Relaxed structures: amorphous SiO2/HfO2 with an oxide layer of 50% Nd and 50% Rb

Each slab has the added oxide between SiO2 below and HfO2 above. Learned potentials melted, quenched and relaxed it. DFT then relaxed only its middle, for up to 12 steps.

A slab (Hf24Nd4O104Rb4Si24), relaxed in r2SCAN:
160
Lattice="10.5 0 0 0 10.5 0 0 0 30" pbc="T T F"
O 9.097 1.572 5.466
O 8.231 4.339 5.555
O 7.171 6.848 5.556
O 8.261 9.441 5.612
O 0.413 10.182 5.855
Si 9.341 0.075 6.117
O 5.529 4.785 6.226
Si 7.1 5.345 6.237
Si 7.196 8.347 6.244
O 3.192 10.084 6.207
Si 8.939 3.014 6.258
O 5.653 8.899 6.262
O 5.599 0.946 6.44
O 2.897 3.779 6.679
O 10.487 3.394 6.769
Si 4.717 10.113 6.827
Si 1.708 10.411 6.839
O 1.726 1.472 7.278
O 7.702 2.66 7.282
Si 1.526 3.075 7.343
Si 4.393 4.19 7.285
Si 6.295 1.896 7.579
O 9.164 0.213 7.735
O 7.541 5.536 7.796
O 7.702 8.119 7.773
O 5.116 2.912 7.981
O 1.435 9.415 8.095
O 4.487 10.1 8.436
O 4.138 5.215 8.518
Si 7.386 6.855 8.74
O 6.744 0.899 8.77
O 1.603 3.578 8.876
Si 8.28 0.438 9.055
O 5.848 6.997 9.239
Si 1.658 9.218 9.687
O 9.021 1.671 9.759
Si 4.859 5.853 9.824
O 1.381 7.648 9.846
Si 4.441 10.32 10.04
O 8.16 6.23 10.059
O 8.139 9.668 10.061
Si 1.244 3.78 10.429
O 3.13 9.417 10.376
O 4.122 1.327 10.553
O 0.689 10.166 10.581
O 5.891 4.903 10.661
O 1.187 5.342 10.803
O 3.655 6.435 10.762
Si 2.043 6.673 10.938
O 10.427 3.175 11.034
O 5.665 9.807 10.967
Si 7.464 5.141 11.128
O 2.569 3.302 11.235
Si 9.015 2.211 11.293
Si 7.245 10.034 11.391
O 8.079 3.66 11.478
O 7.623 1.049 11.822
Si 3.34 2.017 11.803
Si 0.756 0.265 12.105
O 2.209 0.965 12.36
O 9.99 1.239 12.354
O 1.763 7.281 12.416
O 7.449 6.054 12.485
O 7.458 8.847 12.502
O 4.289 2.546 12.986
O 9.588 7.451 13.091
Si 7.954 7.433 13.216
O 0.686 9.538 13.19
Si 0.622 7.905 13.442
Rb 4.216 8.926 13.542
Rb 1.469 4.348 13.757
Si 4.349 2.825 14.636
Rb 8.772 10.399 14.59
O 7.332 7.367 14.687
Rb 7.494 4.326 14.78
O 1.038 7.416 14.88
O 2.991 2.082 15.133
O 4.231 4.379 15.103
O 5.686 2.149 15.196
O 10.269 4.374 15.809
O 0.159 1.302 15.88
O 3.162 9.771 15.942
Hf 1.998 0.916 16.323
O 6.753 9.585 16.345
Nd 0.303 6.435 16.84
Hf 7.216 7.712 16.79
O 9.102 7.744 16.848
Nd 6.447 1.111 17.048
Hf 10.104 2.914 17.083
Nd 4.386 5.404 17.202
O 6.664 5.714 17.181
O 8.128 2.804 17.275
O 2.516 7.201 17.641
O 1.812 2.509 17.666
Hf 3.564 9.077 17.723
O 5.181 7.745 17.882
O 2.063 10.385 18.268
O 4.74 0.201 18.409
O 10.33 4.439 18.468
O 5.139 3.794 18.634
O 10.197 1.323 18.892
Nd 7.361 4.317 19.016
O 0.277 7.603 19.1
O 7.49 7.974 19.129
O 7.152 0.929 19.354
Hf 1.696 1.555 19.356
O 3.166 5.322 19.443
Hf 2.137 7.025 19.684
O 3.592 8.381 19.846
Hf 5.606 7.784 19.911
Hf 5.304 0.877 20.209
O 3.546 2.113 20.164
Hf 9.154 7.779 20.223
Hf 8.858 0.994 20.33
Hf 10.207 4.362 20.432
O 8.76 5.793 20.354
O 8.751 2.984 20.484
Hf 4.303 4.017 20.457
O 5.705 5.9 20.626
O 0.934 2.718 20.829
O 9.574 9.652 20.783
O 5.945 2.722 20.853
O 0.958 5.929 20.91
O 5.894 9.556 20.855
O 2.383 0.804 22.431
O 7.635 0.811 22.438
O 2.385 4.308 22.433
O 7.635 4.302 22.438
O 2.384 7.806 22.436
O 7.634 7.806 22.437
O 5.107 0.807 22.627
O 10.356 0.805 22.627
O 5.107 4.305 22.631
O 10.357 4.307 22.629
O 5.108 7.805 22.632
O 10.356 7.806 22.631
Hf 0.971 2.556 22.913
Hf 6.224 2.556 22.923
Hf 0.972 6.057 22.919
Hf 6.221 6.055 22.921
Hf 0.972 9.556 22.917
Hf 6.222 9.557 22.919
Hf 3.635 0.804 24.017
Hf 8.887 0.805 24.021
Hf 3.635 4.304 24.019
Hf 8.887 4.305 24.022
Hf 3.636 7.804 24.02
Hf 8.886 7.805 24.021
O 2.341 2.557 24.387
O 4.782 2.553 24.445
O 7.592 2.559 24.401
O 10.035 2.555 24.442
O 2.341 6.056 24.394
O 4.783 6.054 24.445
O 7.592 6.057 24.394
O 10.034 6.056 24.445
O 2.341 9.56 24.392
O 4.782 9.555 24.442
O 7.592 9.559 24.392
O 10.034 9.556 24.445

A slab (Hf24Nd4O104Rb4Si24), relaxed in r2SCAN:
160
Lattice="10.5 0 0 0 10.5 0 0 0 30" pbc="T T F"
O 8.393 4.509 5.429
O 8.244 7.063 5.419
O 7.973 9.884 5.504
O 0.347 5.81 5.64
O 7.394 2.097 5.771
O 5.726 4.216 5.904
O 3.001 4.612 5.933
Si 9.213 5.822 5.955
O 9.852 1.128 6.107
Si 7.237 3.66 6.208
Si 8.248 0.815 6.28
Si 8.273 8.459 6.261
O 0.649 3.451 6.351
Si 1.443 4.853 6.444
O 4.195 2.248 6.54
Si 4.308 3.884 6.628
O 9.821 8.393 6.697
Si 0.405 1.994 6.988
O 1.873 1.411 7.238
O 1.326 9.439 7.507
Si 3.43 1.327 7.628
O 9.158 5.789 7.582
O 7.431 8.527 7.676
O 3.8 10.243 7.732
O 7.784 0.582 7.834
O 7.485 3.846 7.821
O 1.698 5.361 7.974
Si 0.031 8.687 8.1
O 4.382 4.26 8.231
O 3.086 7.684 8.295
O 10.147 2.132 8.383
Si 2.68 9.255 8.355
Si 8.338 4.94 8.679
Si 7.905 9.722 8.714
Si 1.965 6.646 8.913
O 0.535 7.417 8.97
O 9.495 9.501 9.044
O 3.798 1.893 9.1
O 7.231 5.824 9.457
Si 4.283 3.377 9.62
O 9.376 4.2 9.708
Si 9.885 2.643 9.93
O 2.59 9.732 9.898
O 6.921 9.984 9.903
O 5.637 3.888 10.375
O 2.332 6.289 10.419
Si 6.142 5.44 10.617
O 0.825 2.459 10.671
O 4.864 6.463 10.677
O 3.216 3.407 10.847
O 8.81 2.053 11.016
Si 3.37 9.857 11.316
Si 3.478 6.739 11.511
Si 6.572 9.788 11.454
O 4.963 10.111 11.507
Si 2.173 2.361 11.553
O 7.111 8.316 11.756
O 2.701 0.804 11.867
O 3.172 8.325 11.924
O 6.95 5.6 11.992
O 7.359 0.357 12.369
Si 8.481 1.552 12.606
O 3.211 5.658 12.664
Rb 9.621 4.784 12.755
Si 6.98 7.08 12.834
O 1.979 3.107 12.994
O 9.826 1.173 13.366
O 7.624 2.648 13.532
O 5.518 7.192 13.456
Si 2.58 4.532 13.667
O 8.247 6.928 13.763
Rb 4.931 1.558 14.042
Rb 9.92 8.963 14.191
O 1.338 5.172 14.457
O 3.716 4.115 14.703
Nd 5.548 5.617 15.058
Si 7.834 2.624 15.252
O 9.273 3.314 15.427
Nd 0.54 1.957 15.477
O 7.618 1.113 15.744
O 3.724 6.631 15.849
O 4.73 10.163 15.835
O 6.744 3.602 16.064
Rb 9.104 5.989 16.213
O 1.099 10.273 16.172
Hf 2.28 5.412 16.351
O 6.568 7.008 16.44
Nd 3.132 8.799 16.39
O 1.826 3.43 16.678
O 1.162 6.958 16.757
Nd 6.423 10.261 17.227
O 10.487 1.818 17.876
O 4.979 5.007 18.035
O 4.592 8.365 18.136
Hf 0.589 10.256 18.123
O 5.464 1.724 18.218
Hf 6.357 3.547 18.214
Hf 6.072 6.89 18.281
O 8.891 10.479 18.338
O 0.01 4.941 18.392
O 2.473 5.43 18.49
O 10.137 8.403 18.452
O 2.466 1.273 18.59
Hf 1.327 3.174 18.64
O 2.125 8.892 18.606
O 7.126 8.495 18.71
O 7.487 5.428 18.766
Hf 0.935 6.905 18.863
O 7.999 3.004 19.203
Hf 9.132 1.445 19.691
Hf 4.035 1.648 19.72
Hf 9.113 4.787 19.811
Hf 3.897 5.005 19.892
Hf 3.677 8.529 19.942
Hf 8.659 8.707 19.881
O 0.405 0.316 20.123
O 2.762 3.32 20.078
O 5.297 3.454 20.138
O 10.477 3.127 20.247
O 4.908 6.831 20.204
O 9.953 6.608 20.297
O 4.547 10.317 20.297
O 2.077 7.234 20.587
O 8.323 10.448 20.796
O 7.416 7.721 21.38
O 9.789 8.644 21.694
O 9.125 4.563 21.822
O 4.026 5.057 21.937
Hf 10.451 0.087 22.011
O 6.657 1.676 22.046
O 4.044 1.678 22.096
O 9.364 1.78 22.074
O 6.554 5.123 22.055
O 4.094 8.527 22.061
O 1.272 5.15 22.279
Hf 0.603 7.146 22.262
Hf 5.534 3.404 22.432
Hf 0.202 3.348 22.539
Hf 5.64 6.937 22.462
O 1.344 1.491 22.604
Hf 5.441 0.117 22.775
O 1.366 9.095 22.809
Hf 8.215 8.359 23.134
O 6.239 8.886 23.264
Hf 8.126 5.051 23.457
O 9.519 6.783 23.47
Hf 7.994 1.737 23.61
Hf 2.82 5.153 23.582
O 8.954 10.258 23.573
Hf 2.919 1.873 23.743
Hf 3.06 8.5 23.719
O 6.888 3.49 23.94
O 4.167 3.474 23.973
O 7.089 6.725 23.96
O 4.245 6.765 23.981
O 1.79 6.909 24.023
O 9.363 3.407 24.092
O 1.689 3.483 24.144
O 3.621 10.455 24.167
O 6.378 0.794 24.35

A slab (Hf24Nd4O104Rb4Si24), relaxed in r2SCAN:
160
Lattice="10.5 0 0 0 10.5 0 0 0 29" pbc="T T F"
O 4.413 2.258 5.105
O 3.94 5.146 5.155
O 2.058 3.404 5.294
O 4.41 7.723 5.409
O 5.436 10.142 5.496
O 2.868 0.084 5.566
Si 3.628 3.621 5.639
O 1.858 6.798 5.564
O 9.622 7.086 5.613
O 0.536 1.276 5.802
O 7.02 7.79 5.771
Si 4.308 0.776 5.853
Si 3.434 6.524 5.891
O 0.703 9.109 5.983
O 10.113 3.799 6.134
Si 5.616 8.594 6.06
Si 0.883 2.815 6.223
O 7.891 5.193 6.244
Si 0.564 7.515 6.241
Si 1.424 10.497 6.302
Si 8.194 6.815 6.364
Si 8.693 3.921 6.908
O 8.135 2.381 6.955
O 3.928 3.719 7.228
O 4.317 1.161 7.445
O 3.536 6.479 7.501
O 1.507 2.741 7.739
O 5.439 8.671 7.677
O 0.491 7.145 7.837
O 1.609 0.13 7.924
O 8.406 7.182 7.945
O 6.822 0.281 7.973
Si 7.302 1.797 8.239
Si 4.563 2.6 8.182
O 6.127 2.892 8.28
O 8.848 4.271 8.468
Si 1.221 1.483 8.726
Si 3.723 5.183 8.737
Si 6.03 9.64 8.827
Si 9.74 7.282 8.883
O 10.154 1.612 9.042
O 3.849 3.452 9.393
O 2.296 5.538 9.449
O 5.073 5.698 9.541
O 9.811 8.658 9.716
O 4.863 10.147 9.74
O 7.729 1.874 9.767
O 9.853 6.026 9.948
O 7.283 9.168 9.874
Si 8.881 4.719 10.008
Rb 2.626 8.7 10.026
O 2.005 1.48 10.146
Si 9.215 1.831 10.343
O 7.479 5.288 10.53
Si 8.657 9.29 10.738
O 9.33 3.387 10.894
Si 5.918 5.281 10.898
Si 2.001 5.242 11.022
O 9.245 0.373 11.063
O 1.328 3.788 11.264
O 5.638 3.745 11.473
Si 1.871 2.275 11.59
O 3.465 5.003 11.642
Rb 6.063 0.847 11.79
O 1.48 6.559 11.751
O 5.647 6.238 12.196
O 8.703 8.74 12.216
O 3.383 2.413 12.316
Si 4.248 3.781 12.303
O 0.908 1.545 12.595
Si 1.681 6.991 13.395
Nd 10.13 10.267 13.421
O 1.239 8.53 13.453
O 8.248 1.264 13.613
Si 4.81 6.057 13.637
O 3.437 6.984 13.618
O 4.493 4.39 13.8
Rb 9.991 3.601 14.176
O 5.361 0.396 14.296
O 0.985 5.89 14.274
O 5.707 6.524 14.859
Rb 8.622 7.428 14.866
Hf 7.202 0.903 15.196
Nd 4.57 8.858 15.15
Nd 3.99 1.877 15.367
O 6.189 2.615 15.57
O 9.305 10.293 15.553
O 2.864 10.323 15.733
O 6.605 9.534 16.028
Nd 6.127 4.663 16.822
O 3.917 3.473 17.082
O 8.311 3.607 17.233
O 0.947 1.028 17.431
O 7.75 1.014 17.37
O 0.829 3.709 17.396
O 4.159 6.109 17.392
O 8.06 6.194 17.351
O 4.405 8.877 17.427
O 4.498 0.903 17.519
O 0.917 6.189 17.516
Hf 9.654 10.382 17.494
Hf 2.564 10.143 17.746
Hf 2.567 4.87 17.808
O 0.649 9.021 17.784
Hf 9.688 4.912 17.901
Hf 6.205 10.048 17.948
O 8.316 9.053 18.235
O 6.096 3.403 18.793
Hf 7.882 2.401 18.91
Hf 4.39 7.41 18.937
Hf 0.879 2.333 18.982
Hf 4.389 2.339 18.955
Hf 7.721 7.308 19.014
Hf 1.018 7.488 19.019
O 2.693 8.635 19.179
O 9.615 1.006 19.337
O 2.64 3.486 19.284
O 6.073 8.584 19.268
O 2.622 0.94 19.401
O 9.642 3.588 19.396
O 6.085 6.126 19.425
O 9.636 6.415 19.449
O 6.181 0.963 19.488
O 2.612 6.141 19.474
O 0.873 2.108 21.109
O 4.374 2.105 21.107
O 7.875 2.105 21.107
O 0.873 7.358 21.117
O 4.373 7.356 21.112
O 7.878 7.355 21.115
O 0.875 4.832 21.309
O 4.374 4.832 21.308
O 7.877 4.83 21.307
O 0.876 10.081 21.306
O 4.376 10.08 21.304
O 7.879 10.079 21.307
Hf 2.626 0.695 21.592
Hf 6.128 0.693 21.591
Hf 9.627 0.695 21.594
Hf 2.625 5.946 21.6
Hf 6.127 5.944 21.598
Hf 9.626 5.946 21.601
Hf 0.875 3.358 22.695
Hf 4.375 3.356 22.693
Hf 7.876 3.356 22.693
Hf 0.876 8.611 22.699
Hf 4.376 8.609 22.696
Hf 7.878 8.608 22.698
O 2.628 2.064 23.063
O 6.125 2.064 23.061
O 9.623 2.063 23.066
O 2.624 4.504 23.123
O 6.125 4.504 23.121
O 9.626 4.503 23.123
O 2.631 7.315 23.072
O 6.123 7.316 23.066
O 9.624 7.313 23.075
O 2.625 9.757 23.119
O 6.127 9.757 23.118
O 9.628 9.755 23.122

A slab (Hf24Nd4O104Rb4Si24), relaxed in r2SCAN:
160
Lattice="10.5 0 0 0 10.5 0 0 0 30" pbc="T T F"
O 0.461 9.756 5.456
O 0.655 1.933 5.561
O 9.621 7.134 5.651
O 3.019 0.403 5.889
O 9.746 4.379 5.955
Si 1.363 0.512 6.065
Si 9.87 8.713 6.149
O 8.379 9.39 6.139
Si 10.28 2.947 6.546
Si 9.252 5.818 6.599
O 5.738 10.232 6.568
Si 4.124 10.233 6.946
O 7.651 5.815 7.004
O 3.642 8.702 7.007
O 8.962 2.128 7.084
O 4.944 6.432 7.082
Si 7.14 9.61 7.196
O 2.16 6.698 7.545
O 0.056 8.493 7.602
O 1.25 0.537 7.682
Si 3.674 7.267 7.717
Si 6.43 6.566 7.797
O 0.745 3.134 7.861
O 6.796 8.162 7.86
O 10.139 5.967 7.955
Si 0.728 7.141 8.198
O 7.773 0.113 8.31
O 4.055 0.388 8.439
Si 8.644 1.46 8.536
Si 0.999 1.764 8.718
O 10.081 1.231 9.296
O 6.143 5.999 9.318
O 3.961 7.389 9.312
O 8.045 2.487 9.663
Si 3.721 1.14 9.844
O 2.172 1.648 9.761
O 0.846 7.343 9.799
O 4.425 2.587 10.115
Si 4.833 6.412 10.229
O 3.945 5.13 10.59
O 4.06 0.209 11.112
Si 8.69 2.408 11.195
Si 3.879 3.652 11.232
Si 0.721 7.845 11.331
O 10.447 9.265 11.367
O 10.134 3.164 11.51
Rb 7.987 5.801 11.536
O 5.421 7.216 11.454
O 8.82 0.853 11.622
O 2.361 3.388 11.742
O 2.184 7.857 12.014
O 0.971 1.037 12.098
O 7.555 3.155 12.075
Si 10.129 0.098 12.231
O 10.303 6.853 12.247
Si 1.005 2.674 12.369
O 4.944 3.642 12.46
Si 4.622 0.262 12.675
O 5.962 1.213 12.729
Si 6.252 2.788 12.994
Si 5.378 7.665 13.019
O 5.182 9.276 13.056
Si 2.509 7.543 13.61
O 3.571 0.832 13.711
O 4.042 6.986 13.696
O 6.68 7.066 13.668
O 9.89 10.432 13.81
Si 10.442 6.455 13.853
O 1.031 2.804 13.951
O 1.577 6.216 14.002
O 9.369 5.388 14.31
O 6.529 3.24 14.486
O 2.279 8.842 14.473
Nd 1.572 0.519 14.789
O 10.215 7.775 14.807
Rb 3.649 4.181 14.918
Nd 7.671 6.693 15.673
Nd 8.492 10.383 15.692
O 7.172 8.747 16.013
Rb 4.555 9.611 16.087
Rb 0.375 4.029 16.321
Si 0.264 7.955 16.38
O 0.024 9.561 16.571
Nd 7.122 3.373 16.661
O 2.221 1.381 16.804
O 9.022 1.859 16.85
O 1.724 7.284 16.785
O 6.009 1.52 16.938
O 5.997 5.678 17.058
O 9.648 6.944 17.056
O 8.381 4.881 18.409
O 4.111 7.988 18.55
O 7.572 10.498 18.595
O 4.119 0.153 18.68
Hf 2.535 1.517 18.667
O 4.186 2.741 18.693
Hf 2.26 6.924 18.698
Hf 9.14 1.445 18.814
O 0.543 2.357 18.843
Hf 5.628 6.582 18.786
Hf 5.836 1.248 18.914
O 7.472 2.585 18.903
O 7.518 7.539 18.866
O 0.491 7.992 18.901
O 0.898 5.387 19.046
O 3.703 5.524 19.136
Hf 9.397 6.552 19.079
O 2.093 10.486 20.042
O 6.005 5.131 20.142
O 9.485 10.408 20.132
Hf 7.549 9.147 20.162
Hf 4.108 9.262 20.196
Hf 0.47 3.837 20.262
Hf 4.256 3.939 20.268
Hf 7.718 4.07 20.256
Hf 0.564 9.265 20.366
O 5.864 10.335 20.472
O 2.361 3.016 20.645
O 5.796 2.627 20.744
O 9.291 2.617 20.682
O 9.375 5.196 20.687
O 2.395 7.892 20.66
O 5.719 7.873 20.666
O 9.27 7.913 20.761
O 0.573 3.824 22.38
O 4.071 3.826 22.377
O 7.572 3.827 22.377
O 0.576 9.077 22.373
O 4.074 9.076 22.375
O 7.576 9.078 22.374
O 0.573 1.298 22.573
O 4.073 1.299 22.57
O 7.575 1.301 22.571
O 0.57 6.549 22.574
O 4.074 6.549 22.573
O 7.571 6.549 22.572
Hf 2.322 2.413 22.861
Hf 5.824 2.414 22.859
Hf 9.325 2.414 22.863
Hf 2.322 7.663 22.857
Hf 5.823 7.664 22.858
Hf 9.32 7.663 22.86
Hf 0.572 5.077 23.963
Hf 4.072 5.076 23.962
Hf 7.57 5.077 23.962
Hf 0.573 10.325 23.961
Hf 4.073 10.327 23.959
Hf 7.574 10.328 23.959
O 2.323 3.781 24.334
O 5.822 3.78 24.332
O 9.324 3.782 24.334
O 2.322 9.031 24.328
O 5.825 9.033 24.329
O 9.323 9.032 24.331
O 2.323 0.972 24.387
O 5.822 0.973 24.384
O 9.322 0.974 24.389
O 2.322 6.223 24.385
O 5.822 6.223 24.386
O 9.319 6.223 24.388

A slab (Hf24Nd4O104Rb4Si24), relaxed in r2SCAN:
160
Lattice="10.5 0 0 0 10.5 0 0 0 30" pbc="T T F"
O 3.448 8.718 5.447
O 0.634 7.739 5.601
O 6.03 9.548 5.576
O 8.596 8.468 5.935
O 4.009 0.845 6.043
O 7.993 0.663 6.208
Si 2.166 7.961 6.173
Si 4.506 9.771 6.158
O 9.42 3.087 6.327
Si 7.485 9.611 6.349
O 9.349 5.873 6.418
O 2.666 6.396 6.399
O 3.148 3.468 6.51
Si 9.773 7.464 6.491
O 10.472 0.589 6.593
Si 9.185 1.55 6.886
Si 3.411 1.947 7.106
Si 9.834 4.478 7.132
Si 2.521 4.906 7.107
O 0.948 4.583 7.281
O 1.863 9.152 7.287
Si 1.078 0.036 7.648
O 2.069 1.305 7.764
O 4.611 9.432 7.756
O 7.209 9.273 7.912
O 10.144 7.732 8.068
O 4.399 2.02 8.403
O 8.902 1.745 8.486
O 3.348 5.159 8.464
O 9.188 4.302 8.62
Si 5.838 8.989 8.71
O 0.243 10.16 8.988
O 5.655 7.423 9.099
Si 10.226 8.67 9.382
Si 8.947 2.983 9.507
Si 4.086 2.053 10.003
Si 3.436 5.042 10.073
O 5.804 9.818 10.055
O 7.538 3.172 10.242
O 0.763 7.788 10.242
O 8.876 8.914 10.265
O 3.395 3.465 10.441
Si 6.012 6.647 10.534
O 3.095 0.898 10.583
O 10.146 2.855 10.586
O 4.807 5.601 10.634
O 7.318 5.702 10.68
O 5.5 1.792 10.755
O 2.406 5.911 10.986
Si 5.957 0.33 11.282
O 10.48 5.373 11.329
Si 0.972 6.612 11.315
Si 7.289 4.23 11.457
O 7.521 0.211 11.767
Si 8.708 9.571 11.752
Si 10.241 3.847 11.896
O 6.022 7.588 11.884
Si 3.166 0.333 12.126
O 2.33 9.43 12.181
O 10.213 10.001 12.257
O 8.675 4.031 12.372
O 4.788 10.458 12.373
O 6.167 3.947 12.528
O 0.872 7.436 12.732
O 8.327 8.443 12.823
O 0.664 3.293 13.034
Si 0.926 9.079 12.95
O 2.628 1.29 13.264
Si 6.983 7.635 13.258
Rb 3.462 3.954 13.503
Rb 3.678 7.301 13.651
O 7.402 6.284 13.918
O 6.214 8.623 14.332
Nd 7.559 3.999 14.507
O 0.925 9.454 14.501
Nd 0.635 1.503 14.662
Rb 4.823 1.176 14.925
O 7.407 1.788 15.119
O 9.941 3.309 15.58
O 5.524 4.434 15.605
Rb 9.258 7.511 15.876
Si 5.749 8.651 15.918
O 4.171 8.871 15.938
O 2.072 6.802 15.959
O 2.245 0.892 16.19
O 9.651 0.365 16.568
O 6.301 7.317 16.621
O 2.65 3.671 16.746
O 8.059 5.004 16.657
Nd 2.051 9.079 16.673
O 6.388 9.913 16.744
Hf 7.803 0.917 16.768
Hf 6.084 5.403 17.11
Hf 9.578 3.912 17.32
Hf 2.31 5.514 17.339
Hf 2.911 1.918 17.728
O 4.967 2.098 17.916
O 0.305 5.487 17.869
O 8.557 2.354 18.052
O 4.221 5.83 18.052
O 0.749 2.462 18.337
O 0.692 9.795 18.568
O 3.22 10.373 18.748
Hf 9.85 0.728 18.797
O 6.637 4.411 18.924
O 2.092 7.483 18.876
O 7.977 10.493 18.867
Nd 5.714 9.831 19.285
O 8.806 6.464 19.497
O 5.917 7.285 19.623
O 3.171 2.696 19.703
Hf 5.202 2.926 19.71
O 2.174 5.138 19.733
Hf 0.321 6.366 19.79
Hf 3.82 6.439 19.941
Hf 1.998 9.275 20.061
Hf 1.277 3.145 20.191
Hf 7.113 5.916 20.215
O 5.425 1.194 20.575
O 0.171 1.337 20.579
O 10.37 4.548 20.628
O 3.805 8.345 20.595
O 4.983 4.841 20.67
O 0.297 8.183 20.66
O 1.329 6.425 22.248
O 1.326 2.937 22.254
O 6.576 2.927 22.255
O 6.578 6.429 22.252
O 1.328 9.928 22.253
O 6.579 9.923 22.254
O 4.051 2.926 22.447
O 9.299 2.931 22.445
O 4.053 6.426 22.445
O 9.302 6.429 22.441
O 4.053 9.925 22.445
O 9.304 9.931 22.447
Hf 5.167 1.176 22.738
Hf 10.417 1.182 22.737
Hf 5.168 4.678 22.737
Hf 10.419 4.68 22.735
Hf 5.171 8.176 22.738
Hf 10.419 8.178 22.732
Hf 2.583 2.928 23.836
Hf 7.833 2.928 23.838
Hf 2.583 6.425 23.833
Hf 7.836 6.427 23.835
Hf 2.584 9.925 23.835
Hf 7.834 9.926 23.836
O 1.29 1.183 24.207
O 6.54 1.177 24.207
O 1.291 4.684 24.21
O 6.542 4.68 24.207
O 1.292 8.177 24.204
O 6.543 8.178 24.211
O 3.73 1.174 24.26
O 8.98 1.179 24.263
O 3.733 4.676 24.261
O 8.983 4.678 24.26
O 3.732 8.175 24.261
O 8.984 8.176 24.257

A slab (Hf24Nd4O104Rb4Si24), relaxed in r2SCAN:
160
Lattice="10.5 0 0 0 10.5 0 0 0 29" pbc="T T F"
O 0.962 0.732 5.117
O 6.463 9.793 5.064
O 8.982 10.395 5.125
O 3.79 0.089 5.345
O 8.366 7.775 5.302
O 9.45 2.54 5.365
O 7.145 3.904 5.445
Si 7.912 9.303 5.643
Si 9.97 1.032 5.725
O 9.337 5.275 5.675
O 4.889 5.607 5.748
O 4.597 8.189 5.792
Si 5.062 9.721 5.902
Si 2.286 0.317 5.981
O 4.737 3.018 5.988
Si 8.681 3.822 6.012
Si 5.747 4.28 6.179
Si 9.066 6.73 6.356
Si 4.341 6.861 6.653
O 0.046 7.358 6.687
O 1.889 9.407 6.693
O 2.49 1.681 6.855
O 2.732 6.909 6.998
Si 3.699 2.698 7.177
O 9.979 0.842 7.341
Si 1.471 7.931 7.25
O 7.829 9.237 7.276
O 5.452 10.163 7.441
O 8.748 3.639 7.632
O 8.011 6.479 7.616
O 3.157 4.156 7.718
O 6.177 4.528 7.73
O 5.326 6.929 7.962
Si 6.609 5.971 8.337
Si 6.807 9.943 8.331
O 4.516 2.015 8.396
O 0.675 4.201 8.356
O 1.33 8.228 8.824
O 7.817 0.617 8.928
Si 9.46 0.806 8.869
Si 9.727 3.715 8.896
Si 2.168 4.117 9.011
O 2.552 0.172 9.186
Si 3.496 1.467 9.613
O 9.737 2.24 9.566
O 6.576 8.974 9.61
Si 1.437 9.6 9.677
O 10.407 10.246 9.69
O 2.394 2.696 9.757
O 6.537 6.305 9.932
O 9.119 4.738 9.978
O 2.447 5.302 10.077
Si 6.027 7.776 10.589
O 4.431 8.108 10.735
O 4.329 1.224 10.922
O 1.885 9.085 11.141
Rb 6.63 3.022 11.275
O 0.363 6.134 11.448
Si 9.574 5.138 11.504
Si 1.913 5.677 11.58
Si 3.241 8.41 11.832
O 6.619 7.725 12.081
O 10.031 3.748 12.199
O 8.313 5.785 12.181
O 2.837 6.841 12.238
O 2.034 4.408 12.577
Rb 10.011 10.069 12.762
Nd 3.407 1.17 13.061
O 1.262 1.916 13.101
O 3.533 9.323 13.082
Si 0.803 3.446 13.219
Si 7.576 6.885 13.175
O 4.852 3.19 13.346
O 8.638 7.896 13.784
O 6.716 5.975 14.183
Nd 4.362 5.63 14.267
O 0.424 3.913 14.69
Si 5.183 2.67 14.876
O 6.615 1.882 14.951
O 0.433 8.971 15.12
O 3.948 1.664 15.189
O 2.296 5.993 15.209
O 4.649 7.645 15.28
O 5.216 4.045 15.785
Hf 9.204 8.35 15.774
O 7.269 9.134 15.815
O 9.32 6.177 15.925
Nd 2.438 8.163 15.924
Rb 1.104 1.564 16.203
Hf 0.636 5.371 16.187
O 9.147 0.072 16.538
Hf 7.281 0.781 16.539
Nd 7.415 4.838 16.454
Hf 5.715 8.341 16.849
O 5.581 10.435 17.233
O 7.65 2.72 17.35
O 1.07 6.966 17.375
O 6.466 6.588 17.485
O 0.654 4.052 17.647
O 3.855 8.055 17.758
O 9.381 8.206 17.837
O 0.612 0.353 18.484
Rb 4.018 3.641 18.482
Hf 9.337 10.114 18.596
O 7.601 0.65 18.73
O 3.687 0.771 18.762
O 7.326 4.783 19.012
O 6.534 8.604 18.969
Hf 5.525 0.096 19.279
Hf 0.231 7.333 19.259
Hf 7.638 2.839 19.407
Hf 6.711 6.686 19.541
Hf 0.694 3.975 19.644
O 1.901 5.863 19.601
Hf 3.285 7.408 19.56
O 1.743 8.694 19.645
Hf 2.115 0.4 19.774
O 5.831 2.062 19.945
O 1.808 2.385 19.92
O 9.582 2.58 19.931
O 4.878 6.062 19.937
O 9.852 5.662 20.034
O 9.716 8.946 20.151
O 4.348 9.159 20.187
O 3.082 0.394 21.718
O 8.335 0.4 21.703
O 3.083 3.883 21.724
O 8.335 3.896 21.703
O 3.085 7.382 21.717
O 8.337 7.393 21.701
O 0.36 0.396 21.913
O 5.605 0.396 21.901
O 0.36 3.894 21.916
O 5.607 3.894 21.907
O 0.363 7.396 21.908
O 5.609 7.392 21.897
Hf 4.488 2.144 22.203
Hf 9.744 2.146 22.195
Hf 4.49 5.642 22.202
Hf 9.746 5.646 22.191
Hf 4.492 9.142 22.194
Hf 9.747 9.146 22.192
Hf 1.827 0.392 23.304
Hf 7.076 0.396 23.286
Hf 1.825 3.891 23.308
Hf 7.079 3.896 23.288
Hf 1.827 7.391 23.302
Hf 7.078 7.395 23.283
O 0.675 2.143 23.732
O 3.119 2.136 23.681
O 5.927 2.145 23.723
O 8.366 2.149 23.66
O 0.675 5.646 23.728
O 3.118 5.64 23.676
O 5.928 5.649 23.723
O 8.367 5.649 23.655
O 0.676 9.143 23.73
O 3.119 9.137 23.665
O 5.927 9.146 23.716
O 8.366 9.146 23.653
